Relaxed structures from a DFT study of the gas-phase oxidative addition PtCl2(CO) + H2 → PtH2Cl2(CO)

They can include metastable forms and fragments. Learned potentials proposed many of the starting structures.

A free molecule (1 C, 2 Cl, 2 H, 1 O and 1 Pt atoms, singlet), relaxed in ωB97X-D3(BJ):
7
pbc="F F F"
Pt 0.075 0.135 0.523
C -0.702 -0.939 -1.163
O -1.069 -1.456 -2.089
Cl -1.701 1.57 0.506
Cl 1.788 -1.357 0.756
H 0.944 1.106 -0.228
H 0.665 0.941 1.695

An intermediate (1 C, 2 Cl, 2 H, 1 O and 1 Pt atoms, singlet), relaxed in ωB97X-D3(BJ):
7
pbc="F F F"
Pt 0.296 -0.223 -0.042
C -1.017 0.907 0.749
O -1.78 1.571 1.25
Cl 1.901 -1.581 -0.9
Cl 1.192 -0.39 2.034
H -0.036 0.218 -1.629
H -0.556 -0.502 -1.462
